Relaxed surfaces of SrRh2Sb2 (P4/nmm)

Miller indices refer to the conventional cell with roughly a = 4.6 Å, c = 10.6 Å. A slab's termination, or an adsorbate's site, needn't be the most stable one. Unless it was free, the lattice is the bulk crystal's, which may come from another functional.

A (100) slab (24 Rh, 24 Sb and 12 Sr atoms), relaxed in r2SCAN:
60
Lattice="4.5782 0 0 0 21.104 0 0 0 26.8455" pbc="T T F"
Sb 1.145 5.19 7.401
Sb 1.145 15.742 7.401
Sb 3.434 1.142 7.723
Rh 3.434 3.874 7.664
Sb 3.434 11.694 7.723
Rh 3.434 14.426 7.664
Sr 3.434 8.072 7.793
Sr 3.434 18.624 7.793
Rh 1.145 0.087 8.272
Rh 1.145 10.639 8.272
Sb 3.434 5.255 9.82
Rh 1.145 6.51 9.796
Sb 3.434 15.807 9.82
Rh 1.145 17.062 9.796
Sr 1.145 2.647 9.927
Sr 1.145 13.199 9.927
Sb 1.145 9.091 10.238
Rh 3.434 10.49 10.173
Sb 1.145 19.642 10.238
Rh 3.434 21.042 10.173
Rh 3.434 4.082 12.192
Sb 1.145 5.357 12.222
Rh 3.434 14.634 12.192
Sb 1.145 15.909 12.222
Sb 3.434 1.438 12.306
Sb 3.434 11.99 12.306
Rh 1.145 0.017 12.365
Sr 3.434 7.821 12.359
Rh 1.145 10.569 12.365
Sr 3.434 18.373 12.359
Sr 1.145 2.731 14.486
Sb 1.145 9.114 14.539
Rh 3.434 10.535 14.48
Sr 1.145 13.283 14.486
Sb 1.145 19.666 14.539
Rh 3.434 21.087 14.48
Sb 3.434 5.195 14.623
Sb 3.434 15.747 14.623
Rh 1.145 6.47 14.653
Rh 1.145 17.022 14.653
Sb 3.434 1.461 16.608
Sb 3.434 12.013 16.608
Rh 1.145 0.062 16.673
Rh 1.145 10.614 16.673
Sr 3.434 7.905 16.919
Sr 3.434 18.457 16.919
Rh 3.434 4.042 17.05
Sb 1.145 5.297 17.026
Rh 3.434 14.594 17.05
Sb 1.145 15.849 17.026
Rh 3.434 10.465 18.574
Rh 3.434 21.017 18.574
Sr 1.145 2.48 19.052
Sb 1.145 9.41 19.122
Sr 1.145 13.032 19.052
Sb 1.145 19.962 19.122
Rh 1.145 6.678 19.181
Rh 1.145 17.23 19.181
Sb 3.434 5.362 19.445
Sb 3.434 15.914 19.445

A (103) slab (32 Rh, 32 Sb and 16 Sr atoms), relaxed in r2SCAN:
80
Lattice="4.5782 0 0 0 34.6401 0 0 0 25.1622" pbc="T T F"
Sb 1.145 11.613 7.484
Sb 1.145 28.933 7.484
Rh 1.145 8.994 8.005
Rh 1.145 26.315 8.005
Sb 3.434 17.279 8.244
Sb 3.434 34.599 8.244
Rh 3.434 2.451 8.368
Sr 3.434 6.087 8.448
Rh 3.434 19.771 8.368
Sr 3.434 23.407 8.448
Sr 1.145 14.777 8.465
Sr 1.145 32.097 8.465
Rh 3.434 12.267 8.639
Rh 3.434 29.588 8.639
Sb 1.145 3.449 8.874
Sb 3.434 9.661 8.881
Sb 1.145 20.769 8.874
Sb 3.434 26.981 8.881
Rh 1.145 0.714 9.31
Rh 1.145 18.034 9.31
Sb 1.145 7.786 10.298
Sb 1.145 25.106 10.298
Rh 3.434 16.324 10.673
Rh 3.434 33.644 10.673
Sb 3.434 13.72 10.776
Sb 3.434 31.04 10.776
Rh 1.145 5.181 10.875
Rh 1.145 22.501 10.875
Sr 1.145 11.185 11.016
Sr 1.145 28.505 11.016
Sr 3.434 2.474 11.35
Rh 3.434 8.582 11.316
Sr 3.434 19.794 11.35
Rh 3.434 25.902 11.316
Sb 1.145 17.19 11.766
Sb 1.145 34.51 11.766
Sb 3.434 5.985 11.873
Rh 1.145 14.568 11.925
Sb 3.434 23.305 11.873
Rh 1.145 31.888 11.925
Rh 3.434 12.811 13.237
Rh 3.434 30.131 13.237
Sb 1.145 4.074 13.289
Sb 1.145 21.394 13.289
Sb 3.434 10.189 13.396
Sb 3.434 27.509 13.396
Rh 1.145 1.478 13.846
Sr 1.145 7.585 13.812
Rh 1.145 18.798 13.846
Sr 1.145 24.905 13.812
Sr 3.434 16.195 14.146
Sr 3.434 33.515 14.146
Rh 3.434 4.878 14.287
Rh 3.434 22.198 14.287
Sb 1.145 13.66 14.386
Sb 1.145 30.98 14.386
Rh 1.145 11.056 14.489
Rh 1.145 28.376 14.489
Sb 3.434 2.273 14.865
Sb 3.434 19.593 14.865
Rh 3.434 9.346 15.852
Rh 3.434 26.666 15.852
Sb 1.145 0.398 16.282
Sb 3.434 6.61 16.288
Sb 1.145 17.718 16.282
Sb 3.434 23.93 16.288
Rh 1.145 15.112 16.523
Rh 1.145 32.432 16.523
Sr 1.145 3.972 16.714
Sr 3.434 12.602 16.697
Sr 1.145 21.292 16.714
Sr 3.434 29.922 16.697
Rh 1.145 7.608 16.794
Rh 1.145 24.928 16.794
Sb 1.145 10.1 16.918
Sb 1.145 27.42 16.918
Rh 3.434 1.065 17.157
Rh 3.434 18.385 17.157
Sb 3.434 15.766 17.678
Sb 3.434 33.087 17.678

A (101) slab (24 Rh, 24 Sb and 12 Sr atoms), relaxed in r2SCAN:
60
Lattice="4.5782 0 0 0 23.0047 0 0 0 27.9902" pbc="T T F"
Sr 1.145 8.902 8.096
Sr 1.145 20.405 8.096
Sb 1.145 5.459 8.562
Sb 1.145 16.961 8.562
Rh 3.434 6.595 9.214
Rh 3.434 18.098 9.214
Sb 1.145 0.693 9.285
Rh 3.434 10.982 9.335
Sb 1.145 12.196 9.285
Rh 3.434 22.484 9.335
Rh 1.145 3.245 10.142
Rh 1.145 14.748 10.142
Sb 3.434 4.366 10.622
Sb 3.434 8.788 10.562
Sb 3.434 15.869 10.622
Sb 3.434 20.29 10.562
Rh 1.145 10.098 11.048
Rh 1.145 21.601 11.048
Sr 3.434 1.069 11.929
Sr 1.145 6.687 11.874
Sr 3.434 12.571 11.929
Sr 1.145 18.189 11.874
Sb 1.145 3.384 12.822
Sb 1.145 14.886 12.822
Rh 3.434 9.248 13.087
Rh 3.434 20.75 13.087
Rh 3.434 4.562 13.292
Rh 3.434 16.064 13.292
Sb 1.145 10.56 13.613
Sb 1.145 22.063 13.613
Sb 3.434 6.978 14.378
Sb 3.434 18.48 14.378
Rh 1.145 1.474 14.698
Rh 1.145 12.976 14.698
Rh 1.145 8.29 14.903
Rh 1.145 19.793 14.903
Sb 3.434 2.652 15.168
Sb 3.434 14.154 15.168
Sr 1.145 4.967 16.061
Sr 3.434 10.851 16.117
Sr 1.145 16.469 16.061
Sr 3.434 22.353 16.117
Rh 3.434 7.44 16.942
Rh 3.434 18.942 16.942
Sb 1.145 1.669 17.368
Sb 1.145 8.75 17.428
Sb 1.145 13.172 17.368
Sb 1.145 20.253 17.428
Rh 3.434 2.79 17.848
Rh 3.434 14.293 17.848
Sb 3.434 5.342 18.705
Rh 1.145 6.556 18.655
Sb 3.434 16.845 18.705
Rh 1.145 18.058 18.655
Rh 1.145 10.943 18.777
Rh 1.145 22.445 18.777
Sb 3.434 0.577 19.428
Sb 3.434 12.079 19.428
Sr 3.434 8.636 19.894
Sr 3.434 20.138 19.894

A (201) slab (24 Rh, 24 Sb and 12 Sr atoms), relaxed in r2SCAN:
60
Lattice="4.5782 0 0 0 21.5948 0 0 0 29.9359" pbc="T T F"
Sr 1.145 19.089 8.046
Sb 1.145 0.952 8.542
Rh 3.434 21.381 8.851
Rh 1.145 3.616 9.034
Sb 3.434 4.953 9.064
Sb 1.145 15.823 9.202
Rh 3.434 17.076 9.612
Sr 1.145 7.664 10.066
Sb 3.434 19.485 10.495
Rh 1.145 20.868 10.698
Sb 1.145 11.256 10.797
Sr 3.434 1.915 11.028
Rh 3.434 10.087 11.068
Rh 1.145 13.943 11.161
Sb 1.145 4.471 11.444
Sb 3.434 15.153 11.414
Rh 3.434 5.696 11.691
Sr 1.145 17.69 12.214
Sb 3.434 8.137 12.647
Rh 1.145 9.515 12.897
Rh 3.434 20.423 12.883
Sb 1.145 0.212 13.12
Sr 3.434 12.167 13.289
Rh 1.145 2.813 13.515
Sb 3.434 4.044 13.812
Sb 1.145 14.629 13.753
Rh 3.434 15.886 13.992
Sr 1.145 6.42 14.429
Sb 3.434 18.478 14.629
Rh 1.145 19.885 14.893
Rh 3.434 9.111 15.044
Sb 1.145 10.518 15.308
Sr 3.434 0.981 15.508
Rh 1.145 13.11 15.945
Sb 1.145 3.357 16.125
Sb 3.434 14.367 16.183
Rh 3.434 4.588 16.422
Sr 1.145 16.829 16.647
Sb 3.434 7.188 16.816
Rh 3.434 19.481 17.04
Rh 1.145 8.573 17.054
Sb 1.145 20.858 17.29
Sr 3.434 11.306 17.723
Rh 1.145 1.705 18.247
Sb 3.434 2.93 18.494
Sb 1.145 13.844 18.523
Rh 3.434 15.054 18.775
Sr 1.145 5.487 18.909
Rh 1.145 18.909 18.869
Sb 3.434 17.74 19.139
Rh 3.434 8.129 19.238
Sb 1.145 9.512 19.441
Sr 3.434 21.332 19.87
Rh 1.145 11.92 20.324
Sb 3.434 13.174 20.734
Sb 1.145 2.449 20.874
Rh 3.434 3.786 20.903
Rh 1.145 7.616 21.084
Sb 3.434 6.45 21.394
Sr 3.434 9.907 21.89
